Relaxed surfaces of SbTiVO6 (P42nm)

Miller indices refer to the conventional cell with roughly a = 4.6 Å, c = 9.1 Å. A slab's termination, or an adsorbate's site, needn't be the most stable one. Unless it was free, the lattice is the bulk crystal's, which may come from another functional.

A (110) slab with OH added as an adsorbate (1 H, 73 O, 12 Sb, 12 Ti and 12 V atoms, net moment 1 μB), relaxed in r2SCAN+U with the first 36 atoms held:
110
Lattice="6.5359 0 0 0 18.2895 0 0 0 23.825" pbc="T T F"
O 6.509 1.514 6.158
O 0.025 4.589 6.239
O 6.511 7.582 6.217
O 6.509 10.659 6.158
O 0.026 13.734 6.239
O 6.512 16.726 6.217
Ti 6.484 3.016 7.235
Sb 3.286 4.609 7.2
V 0.003 6.098 7.212
Ti 6.484 12.162 7.235
Sb 3.285 13.753 7.2
V 0.003 15.243 7.213
O 4.47 0.032 7.256
O 2.012 2.706 7.257
O 1.978 6.316 7.311
O 4.536 6.25 7.292
O 2.011 9.11 7.348
O 4.469 9.178 7.256
O 2.012 11.852 7.257
O 4.536 15.394 7.292
O 1.979 15.461 7.312
O 2.011 18.255 7.348
Sb 6.524 0.01 7.393
O 4.572 2.912 7.378
Sb 6.523 9.156 7.393
O 4.572 12.057 7.379
V 3.262 1.539 7.563
Ti 3.245 7.636 7.581
V 3.262 10.685 7.563
Ti 3.246 16.78 7.582
O 6.53 1.505 8.703
O 0.05 4.592 8.672
O 6.481 7.666 8.72
O 6.53 10.649 8.703
O 0.05 13.737 8.673
O 6.481 16.81 8.72
O 3.258 4.544 9.276
O 3.246 13.647 9.295
O 3.288 1.55 9.417
O 3.289 7.686 9.407
O 3.287 10.705 9.403
O 3.28 16.798 9.402
O 1.302 6.147 10.64
V 3.277 6.066 10.631
O 5.257 6.109 10.647
Ti 6.521 7.647 10.647
O 1.282 9.15 10.618
O 5.244 9.168 10.619
O 1.277 12.194 10.65
O 5.266 12.203 10.635
Sb 0.009 13.756 10.642
V 3.266 15.184 10.643
O 5.243 15.257 10.628
Sb 3.255 0.029 10.666
V -0.001 1.534 10.657
O 1.339 3.085 10.651
O 5.234 3.112 10.657
Ti 3.289 3.227 10.662
Sb 0.033 4.588 10.656
Sb 3.26 9.227 10.68
V 6.531 10.705 10.66
O 1.289 15.277 10.655
Ti 6.512 16.813 10.658
O 1.302 18.245 10.656
O 5.213 18.264 10.661
Ti 3.272 12.355 10.759
O 3.285 1.556 11.902
O 3.3 7.646 11.867
O 3.264 10.711 11.933
O 3.278 16.782 11.896
O 3.259 4.542 12.027
O 3.287 13.69 12.012
O 6.518 10.611 12.462
O 0.005 1.518 12.615
O 0.066 4.598 12.639
O 6.503 7.668 12.566
O 6.507 13.783 12.62
O 6.485 16.819 12.6
Ti 3.276 7.638 13.696
Ti 3.236 16.726 13.731
V 3.263 1.523 13.761
O 2.021 9.112 13.836
O 1.952 12.124 13.771
Sb 6.525 0.024 13.925
O 4.582 2.917 13.926
Sb 0.006 9.151 13.891
O 4.524 9.158 13.944
O 4.573 12.063 13.883
O 1.998 6.328 13.983
O 4.561 6.253 13.997
V 3.269 10.678 14.019
Ti 0.017 12.274 14.008
O 1.965 15.413 13.983
O 4.534 15.426 14.018
O 2.007 18.253 13.975
O 4.472 0.031 14.051
O 2.023 2.703 14.073
Ti 6.49 3.016 14.08
Sb 3.302 4.608 14.11
V 0.027 6.096 14.095
V 6.511 15.287 14.093
Sb 3.257 13.667 14.279
O 0.043 4.605 15.072
O 0.004 7.598 15.08
O 0.091 10.685 15.056
O 0.002 13.744 15.074
O 6.523 16.735 15.107
O 6.506 1.525 15.164
O 2.97 10.724 15.755
H 2.023 10.703 15.987

A (110) slab with OH added as an adsorbate (1 H, 73 O, 12 Sb, 12 Ti and 12 V atoms, net moment 1 μB), relaxed in r2SCAN+U with the first 36 atoms held:
110
Lattice="6.5359 0 0 0 18.2895 0 0 0 23.825" pbc="T T F"
O 6.509 1.514 6.158
O 0.025 4.589 6.239
O 6.511 7.582 6.217
O 6.509 10.659 6.158
O 0.026 13.734 6.239
O 6.512 16.726 6.217
Ti 6.484 3.016 7.235
Sb 3.286 4.609 7.2
V 0.003 6.098 7.212
Ti 6.484 12.162 7.235
Sb 3.285 13.753 7.2
V 0.003 15.243 7.213
O 4.47 0.032 7.256
O 2.012 2.706 7.257
O 1.978 6.316 7.311
O 4.536 6.25 7.292
O 2.011 9.11 7.348
O 4.469 9.178 7.256
O 2.012 11.852 7.257
O 4.536 15.394 7.292
O 1.979 15.461 7.312
O 2.011 18.255 7.348
Sb 6.524 0.01 7.393
O 4.572 2.912 7.378
Sb 6.523 9.156 7.393
O 4.572 12.057 7.379
V 3.262 1.539 7.563
Ti 3.245 7.636 7.581
V 3.262 10.685 7.563
Ti 3.246 16.78 7.582
O 6.53 1.505 8.703
O 0.05 4.592 8.672
O 6.481 7.666 8.72
O 6.53 10.649 8.703
O 0.05 13.737 8.673
O 6.481 16.81 8.72
O 3.259 4.537 9.28
O 3.247 13.659 9.298
O 3.288 1.555 9.418
O 3.288 7.674 9.411
O 3.282 10.698 9.425
O 3.28 16.792 9.405
V 3.277 6.057 10.639
V 6.533 10.678 10.644
Sb 0.008 13.743 10.644
V 3.265 15.178 10.645
O 5.243 15.259 10.639
Ti 6.513 16.8 10.647
Sb 3.255 0.032 10.653
V 6.535 1.528 10.656
O 1.339 3.078 10.659
O 5.234 3.104 10.663
Ti 3.288 3.226 10.662
Sb 0.032 4.585 10.661
O 1.303 6.13 10.655
O 5.256 6.096 10.66
Ti 6.52 7.659 10.651
O 1.303 9.093 10.672
O 5.223 9.114 10.674
Sb 3.26 9.208 10.702
O 1.308 12.243 10.7
Ti 3.274 12.346 10.747
O 5.232 12.254 10.684
O 1.287 15.278 10.662
O 1.305 18.241 10.655
O 5.211 18.258 10.662
O 3.285 1.542 11.91
O 3.298 7.62 11.897
O 3.275 16.787 11.897
O 3.261 4.527 12.04
O 3.26 10.692 11.973
O 3.285 13.698 12.046
O 0.004 1.495 12.619
O 6.503 7.629 12.6
O 6.51 10.639 12.618
O 6.49 16.807 12.598
O 0.062 4.572 12.656
O 6.512 13.813 12.656
Ti 3.275 7.604 13.716
Ti 3.218 16.737 13.71
V 3.267 1.51 13.766
O 1.934 12.111 13.822
O 4.581 2.883 13.945
Sb 0.008 9.116 13.912
O 2.025 9.081 13.896
O 4.577 12.047 13.929
O 1.917 15.423 13.932
Sb 6.517 18.282 13.915
O 4.558 6.222 14.027
O 1.999 6.292 14.01
O 4.521 9.126 14.004
V 3.279 10.631 14.041
Ti 0.02 12.113 13.961
O 4.596 15.428 13.955
O 2.005 18.219 13.987
O 2.021 2.675 14.084
Ti 6.49 2.993 14.088
Sb 3.297 4.587 14.114
V 0.025 6.071 14.11
V 6.485 15.217 14.104
O 4.468 18.28 14.067
Sb 3.259 13.643 14.173
O 0.041 4.566 15.087
O 0.005 7.565 15.108
O 0.093 10.663 15.128
O 6.518 13.849 15.088
O 6.527 16.659 15.102
O 6.507 1.478 15.165
O 2.97 10.723 15.773
H 2.025 10.697 16.011

A (110) slab with O added as an adsorbate (73 O, 12 Sb, 12 Ti and 12 V atoms, net moment 2 μB), relaxed in r2SCAN+U with the first 36 atoms held:
109
Lattice="6.5359 0 0 0 18.2895 0 0 0 23.825" pbc="T T F"
O 6.509 1.514 6.158
O 0.025 4.589 6.239
O 6.511 7.582 6.217
O 6.509 10.659 6.158
O 0.026 13.734 6.239
O 6.512 16.726 6.217
Ti 6.484 3.016 7.235
Sb 3.286 4.609 7.2
V 0.003 6.098 7.212
Ti 6.484 12.162 7.235
Sb 3.285 13.753 7.2
V 0.003 15.243 7.213
O 4.47 0.032 7.256
O 2.012 2.706 7.257
O 1.978 6.316 7.311
O 4.536 6.25 7.292
O 2.011 9.11 7.348
O 4.469 9.178 7.256
O 2.012 11.852 7.257
O 4.536 15.394 7.292
O 1.979 15.461 7.312
O 2.011 18.255 7.348
Sb 6.524 0.01 7.393
O 4.572 2.912 7.378
Sb 6.523 9.156 7.393
O 4.572 12.057 7.379
V 3.262 1.539 7.563
Ti 3.245 7.636 7.581
V 3.262 10.685 7.563
Ti 3.246 16.78 7.582
O 6.53 1.505 8.703
O 0.05 4.592 8.672
O 6.481 7.666 8.72
O 6.53 10.649 8.703
O 0.05 13.737 8.673
O 6.481 16.81 8.72
O 3.26 4.535 9.282
O 3.249 13.669 9.292
O 3.288 1.551 9.42
O 3.292 7.67 9.415
O 3.29 10.682 9.403
O 3.283 16.794 9.401
V 3.276 6.06 10.645
Ti 6.528 7.664 10.647
V 3.266 15.153 10.611
Ti 6.511 16.789 10.643
Sb 3.254 0.025 10.654
V 6.535 1.525 10.655
O 1.337 3.077 10.659
O 5.233 3.102 10.667
Ti 3.286 3.222 10.657
Sb 0.03 4.585 10.661
O 1.303 6.128 10.656
O 5.256 6.099 10.672
O 1.305 9.094 10.669
O 5.231 9.108 10.686
Sb 3.266 9.208 10.703
V 0.001 10.679 10.651
O 1.309 12.237 10.692
O 5.239 12.252 10.686
Sb 0.014 13.733 10.651
O 5.247 15.248 10.657
O 1.286 15.273 10.67
O 1.303 18.235 10.66
O 5.211 18.252 10.669
Ti 3.278 12.272 10.77
O 3.28 1.536 11.912
O 3.278 7.63 11.909
O 3.269 10.72 11.909
O 3.274 16.767 11.893
O 3.257 4.529 12.037
O 3.268 13.662 12.055
O 0.006 1.49 12.62
O 6.533 7.638 12.611
O 0 10.647 12.649
O 6.491 16.793 12.603
O 0.066 4.57 12.66
O 0 13.774 12.681
Ti 3.279 7.629 13.726
Ti 3.236 16.749 13.703
V 3.265 1.518 13.768
O 4.58 2.881 13.95
Sb 0.005 9.106 13.931
O 1.924 15.411 13.944
Sb 6.521 18.274 13.908
O 4.554 6.231 14.016
O 2.002 6.296 14.026
O 2.039 9.123 13.989
O 4.509 9.127 14.001
O 1.978 11.971 14.023
O 4.556 11.979 14.029
Ti -0.001 12.064 14.048
O 4.589 15.406 13.96
O 2.008 18.209 13.987
O 2.02 2.679 14.088
Ti 6.489 2.989 14.091
Sb 3.297 4.603 14.104
V 0.03 6.066 14.112
Sb 3.263 13.671 14.091
V 6.511 15.197 14.112
O 4.473 18.265 14.062
V 3.269 10.636 14.353
O 0.033 4.557 15.09
O 6.531 7.55 15.115
O 6.528 13.838 15.107
O 6.527 16.641 15.1
O 6.507 1.465 15.163
O 0.003 10.631 15.162
O 3.264 10.598 15.916

A (110) slab with O added as an adsorbate (73 O, 12 Sb, 12 Ti and 12 V atoms, net moment 2 μB), relaxed in r2SCAN+U with the first 36 atoms held:
109
Lattice="6.5359 0 0 0 18.2895 0 0 0 23.825" pbc="T T F"
O 6.509 1.514 6.158
O 0.025 4.589 6.239
O 6.511 7.582 6.217
O 6.509 10.659 6.158
O 0.026 13.734 6.239
O 6.512 16.726 6.217
Ti 6.484 3.016 7.235
Sb 3.286 4.609 7.2
V 0.003 6.098 7.212
Ti 6.484 12.162 7.235
Sb 3.285 13.753 7.2
V 0.003 15.243 7.213
O 4.47 0.032 7.256
O 2.012 2.706 7.257
O 1.978 6.316 7.311
O 4.536 6.25 7.292
O 2.011 9.11 7.348
O 4.469 9.178 7.256
O 2.012 11.852 7.257
O 4.536 15.394 7.292
O 1.979 15.461 7.312
O 2.011 18.255 7.348
Sb 6.524 0.01 7.393
O 4.572 2.912 7.378
Sb 6.523 9.156 7.393
O 4.572 12.057 7.379
V 3.262 1.539 7.563
Ti 3.245 7.636 7.581
V 3.262 10.685 7.563
Ti 3.246 16.78 7.582
O 6.53 1.505 8.703
O 0.05 4.592 8.672
O 6.481 7.666 8.72
O 6.53 10.649 8.703
O 0.05 13.737 8.673
O 6.481 16.81 8.72
O 3.26 4.543 9.277
O 3.25 13.653 9.295
O 3.288 1.548 9.417
O 3.293 7.685 9.409
O 3.293 10.697 9.388
O 3.283 16.797 9.4
O 1.302 6.145 10.638
V 3.276 6.067 10.636
Ti 6.527 7.647 10.646
O 1.285 9.15 10.613
O 5.251 9.163 10.628
O 1.28 12.186 10.641
O 5.272 12.198 10.638
Sb 0.015 13.745 10.648
V 3.266 15.171 10.623
O 5.245 15.245 10.648
Sb 3.254 0.026 10.663
V 6.535 1.532 10.658
O 1.338 3.085 10.652
O 5.233 3.111 10.659
Ti 3.287 3.228 10.662
Sb 0.032 4.587 10.657
O 5.258 6.113 10.656
Sb 3.265 9.225 10.682
V 0.001 10.7 10.668
O 1.29 15.271 10.662
Ti 6.511 16.807 10.658
O 1.302 18.24 10.656
O 5.212 18.259 10.664
Ti 3.277 12.292 10.765
O 3.283 1.554 11.899
O 3.28 7.653 11.874
O 3.27 10.735 11.879
O 3.276 16.771 11.891
O 3.257 4.545 12.026
O 3.269 13.665 12.033
O 0.004 10.611 12.479
O 0.004 1.513 12.613
O 0.067 4.598 12.64
O 6.533 7.678 12.573
O 0 13.737 12.635
O 6.489 16.813 12.6
Ti 3.28 7.654 13.703
Ti 3.239 16.753 13.727
V 3.263 1.537 13.757
Sb 6.525 0.021 13.922
O 4.582 2.917 13.925
Sb 0.006 9.144 13.909
O 2.037 9.144 13.922
O 4.514 9.148 13.934
O 1.975 11.981 13.934
O 4.559 11.987 13.938
O 4.473 0.034 14.046
O 2 6.329 13.992
O 4.56 6.261 13.985
O 1.967 15.432 13.987
O 4.538 15.435 14.008
O 2.008 18.259 13.968
O 2.021 2.712 14.067
Ti 6.488 3.017 14.082
Sb 3.301 4.624 14.111
V 0.031 6.093 14.096
Ti 0.001 12.225 14.065
Sb 3.265 13.706 14.126
V 6.516 15.276 14.101
V 3.269 10.679 14.279
O 0.036 4.598 15.075
O 6.533 7.584 15.085
O 0.004 10.666 15.074
O 6.528 13.742 15.078
O 6.522 16.734 15.105
O 6.508 1.521 15.161
O 3.265 10.638 15.844

A (110) slab (72 O, 12 Sb, 12 Ti and 12 V atoms, net moment 4 μB), relaxed in r2SCAN+U with the first 36 atoms held:
108
Lattice="6.5359 0 0 0 18.2895 0 0 0 23.825" pbc="T T F"
O 6.509 1.514 6.158
O 0.025 4.589 6.239
O 6.511 7.582 6.217
O 6.509 10.659 6.158
O 0.026 13.734 6.239
O 6.512 16.726 6.217
Ti 6.484 3.016 7.235
Sb 3.286 4.609 7.2
V 0.003 6.098 7.212
Ti 6.484 12.162 7.235
Sb 3.285 13.753 7.2
V 0.003 15.243 7.213
O 4.47 0.032 7.256
O 2.012 2.706 7.257
O 1.978 6.316 7.311
O 4.536 6.25 7.292
O 2.011 9.11 7.348
O 4.469 9.178 7.256
O 2.012 11.852 7.257
O 4.536 15.394 7.292
O 1.979 15.461 7.312
O 2.011 18.255 7.348
Sb 6.524 0.01 7.393
O 4.572 2.912 7.378
Sb 6.523 9.156 7.393
O 4.572 12.057 7.379
V 3.262 1.539 7.563
Ti 3.245 7.636 7.581
V 3.262 10.685 7.563
Ti 3.246 16.78 7.582
O 6.53 1.505 8.703
O 0.05 4.592 8.672
O 6.481 7.666 8.72
O 6.53 10.649 8.703
O 0.05 13.737 8.673
O 6.481 16.81 8.72
O 3.261 4.546 9.279
O 3.25 13.656 9.293
O 3.288 1.551 9.415
O 3.293 7.671 9.408
O 3.293 10.706 9.395
O 3.282 16.795 9.403
O 1.303 6.146 10.64
V 3.277 6.064 10.649
O 1.289 9.15 10.607
O 5.246 9.163 10.623
O 1.282 12.192 10.644
O 5.27 12.203 10.64
O 5.242 15.252 10.641
Sb 3.254 0.03 10.663
V 0 1.534 10.659
O 1.339 3.087 10.652
O 5.234 3.113 10.659
Ti 3.288 3.23 10.665
Sb 0.032 4.587 10.657
O 5.257 6.114 10.657
Ti 6.527 7.646 10.652
Sb 3.265 9.213 10.656
V 0.001 10.705 10.672
Ti 3.277 12.359 10.731
Sb 0.014 13.755 10.652
V 3.266 15.188 10.65
O 1.292 15.278 10.656
Ti 6.511 16.816 10.663
O 1.302 18.246 10.652
O 5.212 18.264 10.659
O 3.284 1.557 11.896
O 3.279 7.667 11.882
O 3.269 10.723 11.871
O 3.277 16.785 11.895
O 3.258 4.543 12.031
O 3.268 13.672 12.029
O 0.004 10.596 12.475
O 0.008 1.516 12.614
O 0.067 4.603 12.64
O 6.533 7.677 12.575
O 6.535 13.765 12.631
O 6.488 16.822 12.597
Ti 3.278 7.632 13.718
Ti 3.238 16.745 13.734
V 3.268 1.53 13.754
V 3.271 10.679 13.838
Sb 6.528 0.026 13.927
O 4.587 2.914 13.918
Sb 0.005 9.135 13.926
O 1.944 12.076 13.93
O 4.591 12.082 13.934
O 4.474 0.043 14.049
O 4.561 6.246 13.987
O 2 6.308 13.995
O 2.024 9.106 13.981
O 4.526 9.11 13.995
O 1.966 15.438 13.991
O 4.541 15.446 14.016
O 2.009 18.265 13.968
O 2.027 2.713 14.069
Ti 6.494 3.016 14.084
Sb 3.306 4.604 14.126
V 0.03 6.086 14.095
Ti 0.001 12.262 14.06
V 6.516 15.287 14.102
Sb 3.265 13.69 14.236
O 0.035 4.589 15.079
O 6.535 7.564 15.096
O 0.005 10.672 15.07
O 6.529 13.774 15.093
O 6.525 16.751 15.111
O 6.511 1.527 15.167

A (110) slab with O2H added as an adsorbate (1 H, 74 O, 12 Sb, 12 Ti and 12 V atoms, net moment 1 μB), relaxed in r2SCAN+U with the first 36 atoms held:
111
Lattice="6.5359 0 0 0 18.2895 0 0 0 23.825" pbc="T T F"
O 6.509 1.514 6.158
O 0.025 4.589 6.239
O 6.511 7.582 6.217
O 6.509 10.659 6.158
O 0.026 13.734 6.239
O 6.512 16.726 6.217
Ti 6.484 3.016 7.235
Sb 3.286 4.609 7.2
V 0.003 6.098 7.212
Ti 6.484 12.162 7.235
Sb 3.285 13.753 7.2
V 0.003 15.243 7.213
O 4.47 0.032 7.256
O 2.012 2.706 7.257
O 1.978 6.316 7.311
O 4.536 6.25 7.292
O 2.011 9.11 7.348
O 4.469 9.178 7.256
O 2.012 11.852 7.257
O 4.536 15.394 7.292
O 1.979 15.461 7.312
O 2.011 18.255 7.348
Sb 6.524 0.01 7.393
O 4.572 2.912 7.378
Sb 6.523 9.156 7.393
O 4.572 12.057 7.379
V 3.262 1.539 7.563
Ti 3.245 7.636 7.581
V 3.262 10.685 7.563
Ti 3.246 16.78 7.582
O 6.53 1.505 8.703
O 0.05 4.592 8.672
O 6.481 7.666 8.72
O 6.53 10.649 8.703
O 0.05 13.737 8.673
O 6.481 16.81 8.72
O 3.258 4.545 9.279
O 3.252 13.663 9.284
O 3.283 1.548 9.418
O 3.294 7.691 9.408
O 3.295 10.682 9.405
O 3.282 16.794 9.405
O 1.298 6.131 10.619
V 3.273 6.075 10.646
O 5.255 6.105 10.644
Ti 6.533 7.631 10.641
O 1.287 9.155 10.624
O 5.259 9.162 10.634
O 1.292 12.193 10.614
O 5.269 12.208 10.62
Sb 0.02 13.745 10.647
V 3.267 15.182 10.644
Sb 3.253 0.03 10.665
V 6.532 1.531 10.657
O 1.333 3.078 10.65
O 5.227 3.107 10.657
Ti 3.282 3.232 10.661
Sb 0.026 4.582 10.656
Sb 3.274 9.201 10.719
V 0.007 10.696 10.651
Ti 3.282 12.327 10.708
O 5.244 15.242 10.651
O 1.292 15.276 10.661
Ti 6.509 16.809 10.661
O 1.3 18.238 10.664
O 5.211 18.261 10.66
O 3.283 1.555 11.903
O 3.256 7.617 11.89
O 3.28 10.763 11.887
O 3.285 16.778 11.899
O 3.245 4.537 12.033
O 3.256 13.656 12.03
O 0.015 10.661 12.452
O 6.526 1.512 12.618
O 0.061 4.579 12.64
O 0.007 7.614 12.551
O 0.023 13.729 12.63
O 6.47 16.812 12.602
O 4.541 9.171 13.593
O 1.982 9.134 13.75
Ti 3.241 16.754 13.736
V 3.256 1.538 13.762
Ti 3.265 7.679 13.797
Sb 6.523 9.136 13.83
Sb 6.52 0.015 13.928
O 4.57 2.924 13.943
V 3.249 10.639 13.945
O 1.974 6.344 14.02
O 4.539 6.253 14.002
O 1.977 11.906 13.963
O 4.581 12.071 13.966
O 4.53 15.398 14.026
O 1.959 15.468 13.987
O 2.004 18.258 13.968
O 4.467 0.037 14.059
O 2.007 2.706 14.068
Ti 6.471 3.013 14.068
Sb 3.27 4.63 14.101
V 0.008 6.092 14.099
Ti 6.495 12.217 14.053
V 6.527 15.267 14.108
Sb 3.267 13.699 14.151
O 6.499 10.637 15.032
O 0.026 4.621 15.072
O 6.449 7.634 15.075
O 0.038 13.748 15.076
O 6.505 16.739 15.112
O 6.501 1.525 15.158
O 3.501 10.097 15.731
O 3.429 8.648 15.862
H 4.298 8.473 16.262

A (110) slab with O2H added as an adsorbate (1 H, 74 O, 12 Sb, 12 Ti and 12 V atoms, net moment 1 μB), relaxed in r2SCAN+U with the first 36 atoms held:
111
Lattice="6.5359 0 0 0 18.2895 0 0 0 23.825" pbc="T T F"
O 6.509 1.514 6.158
O 0.025 4.589 6.239
O 6.511 7.582 6.217
O 6.509 10.659 6.158
O 0.026 13.734 6.239
O 6.512 16.726 6.217
Ti 6.484 3.016 7.235
Sb 3.286 4.609 7.2
V 0.003 6.098 7.212
Ti 6.484 12.162 7.235
Sb 3.285 13.753 7.2
V 0.003 15.243 7.213
O 4.47 0.032 7.256
O 2.012 2.706 7.257
O 1.978 6.316 7.311
O 4.536 6.25 7.292
O 2.011 9.11 7.348
O 4.469 9.178 7.256
O 2.012 11.852 7.257
O 4.536 15.394 7.292
O 1.979 15.461 7.312
O 2.011 18.255 7.348
Sb 6.524 0.01 7.393
O 4.572 2.912 7.378
Sb 6.523 9.156 7.393
O 4.572 12.057 7.379
V 3.262 1.539 7.563
Ti 3.245 7.636 7.581
V 3.262 10.685 7.563
Ti 3.246 16.78 7.582
O 6.53 1.505 8.703
O 0.05 4.592 8.672
O 6.481 7.666 8.72
O 6.53 10.649 8.703
O 0.05 13.737 8.673
O 6.481 16.81 8.72
O 3.244 4.5 9.302
O 3.257 13.687 9.274
O 3.286 1.562 9.41
O 3.275 7.652 9.402
O 3.283 10.694 9.417
O 3.288 16.837 9.406
O 1.286 0.014 10.624
O 5.249 0.015 10.616
O 5.264 3.06 10.63
Sb 0.006 4.61 10.636
V 3.265 6.039 10.643
O 5.24 6.112 10.623
V 3.274 15.209 10.625
O 1.3 15.285 10.63
O 5.254 15.255 10.646
Ti 6.527 16.787 10.646
Sb 3.268 0.082 10.694
V 6.532 1.557 10.659
O 1.277 3.05 10.653
O 1.286 6.13 10.664
Ti 6.506 7.67 10.66
O 1.298 9.096 10.662
O 5.21 9.122 10.654
Sb 3.252 9.174 10.664
V 6.532 10.68 10.657
O 1.335 12.229 10.651
O 5.229 12.257 10.656
Ti 3.284 12.373 10.665
Sb 0.028 13.731 10.656
Ti 3.273 3.196 10.767
O 3.298 1.568 11.949
O 3.287 7.638 11.894
O 3.28 10.702 11.9
O 3.274 16.778 11.861
O 3.293 4.546 12.027
O 3.252 13.686 12.026
O 6.496 1.472 12.46
O 6.479 4.632 12.614
O 6.456 7.677 12.603
O 6.531 10.665 12.614
O 0.061 13.741 12.639
O 6.524 16.798 12.558
O 1.923 2.943 13.696
Ti 3.23 7.595 13.732
Ti 3.267 16.785 13.692
V 3.254 10.676 13.758
O 1.996 18.269 13.843
O 4.53 18.275 13.835
Sb 6.527 -0.001 13.876
Sb 6.515 9.175 13.926
O 4.574 12.065 13.925
O 4.56 2.925 13.971
Ti 6.532 3.136 13.977
O 1.938 6.309 13.954
O 4.514 6.28 14.046
O 1.996 9.118 13.97
O 4.549 15.402 13.984
O 1.988 15.472 13.991
V 3.25 1.526 14.076
V 6.498 6.153 14.099
O 4.462 9.188 14.055
O 2.014 11.857 14.07
Ti 6.48 12.167 14.08
Sb 3.292 13.759 14.111
V 0.019 15.241 14.094
Sb 3.205 4.533 14.227
O 0.097 1.528 15.06
O 0.042 4.604 15.058
O 6.507 7.601 15.113
O 0.027 13.752 15.075
O 6.517 16.743 15.076
O 6.499 10.676 15.165
O 3.518 0.937 15.79
H 1.66 1.578 15.919
O 2.579 1.983 16.003

A (110) slab with O2H added as an adsorbate (1 H, 74 O, 12 Sb, 12 Ti and 12 V atoms, net moment 1 μB), relaxed in r2SCAN+U with the first 36 atoms held:
111
Lattice="6.5359 0 0 0 18.2895 0 0 0 23.825" pbc="T T F"
O 6.509 1.514 6.158
O 0.025 4.589 6.239
O 6.511 7.582 6.217
O 6.509 10.659 6.158
O 0.026 13.734 6.239
O 6.512 16.726 6.217
Ti 6.484 3.016 7.235
Sb 3.286 4.609 7.2
V 0.003 6.098 7.212
Ti 6.484 12.162 7.235
Sb 3.285 13.753 7.2
V 0.003 15.243 7.213
O 4.47 0.032 7.256
O 2.012 2.706 7.257
O 1.978 6.316 7.311
O 4.536 6.25 7.292
O 2.011 9.11 7.348
O 4.469 9.178 7.256
O 2.012 11.852 7.257
O 4.536 15.394 7.292
O 1.979 15.461 7.312
O 2.011 18.255 7.348
Sb 6.524 0.01 7.393
O 4.572 2.912 7.378
Sb 6.523 9.156 7.393
O 4.572 12.057 7.379
V 3.262 1.539 7.563
Ti 3.245 7.636 7.581
V 3.262 10.685 7.563
Ti 3.246 16.78 7.582
O 6.53 1.505 8.703
O 0.05 4.592 8.672
O 6.481 7.666 8.72
O 6.53 10.649 8.703
O 0.05 13.737 8.673
O 6.481 16.81 8.72
O 3.264 4.536 9.277
O 3.253 13.66 9.276
O 3.288 1.55 9.422
O 3.301 7.684 9.413
O 3.297 10.691 9.429
O 3.283 16.801 9.407
O 1.304 6.123 10.633
V 3.274 6.061 10.634
Ti 0.004 7.66 10.649
O 1.314 9.102 10.643
Sb 0.011 13.734 10.645
V 3.267 15.188 10.617
O 5.245 15.254 10.644
Sb 3.256 0.032 10.666
V 0 1.527 10.66
O 1.338 3.078 10.657
O 5.233 3.103 10.668
Ti 3.285 3.227 10.66
Sb 0.028 4.587 10.661
O 5.257 6.105 10.674
O 5.23 9.107 10.702
Sb 3.271 9.208 10.73
V 0.008 10.675 10.657
O 1.324 12.246 10.663
O 5.23 12.248 10.675
Ti 3.274 12.304 10.691
O 1.288 15.278 10.659
Ti 6.514 16.795 10.653
O 1.306 18.235 10.665
O 5.211 18.254 10.675
O 3.281 1.545 11.915
O 3.233 7.61 11.901
O 3.278 16.777 11.918
O 3.257 4.532 12.036
O 3.245 10.713 11.985
O 3.272 13.712 11.986
O 0.011 1.495 12.62
O 0.07 7.638 12.593
O 0.073 10.668 12.609
O 6.534 13.775 12.646
O 6.492 16.795 12.61
O 0.072 4.582 12.655
Ti 3.303 7.627 13.72
Ti 3.246 16.765 13.737
V 3.271 1.529 13.77
O 4.548 9.108 13.778
Sb 6.527 0.001 13.922
O 4.584 2.882 13.946
Sb 0.031 9.158 13.877
O 1.981 12.128 13.894
O 4.567 12.116 13.912
O 4.567 6.24 14.001
O 2.013 6.298 14.045
Ti 0.019 12.227 14.029
Sb 3.272 13.695 13.982
O 2.001 15.343 14.025
O 4.52 15.343 14.042
O 2.014 18.213 13.989
O 2.023 2.693 14.081
Ti 6.495 3.014 14.092
Sb 3.301 4.61 14.107
V 0.044 6.101 14.107
O 2.067 9.128 14.066
V 3.294 10.655 14.128
V 6.523 15.236 14.112
O 4.475 18.276 14.061
O 0.036 4.582 15.084
O 6.515 7.599 15.083
O 6.445 10.669 15.138
O 6.533 13.723 15.098
O 6.525 16.7 15.102
O 6.514 1.493 15.164
H 4.935 10.608 15.926
O 3.028 11.192 15.853
O 4.018 10.183 16.02
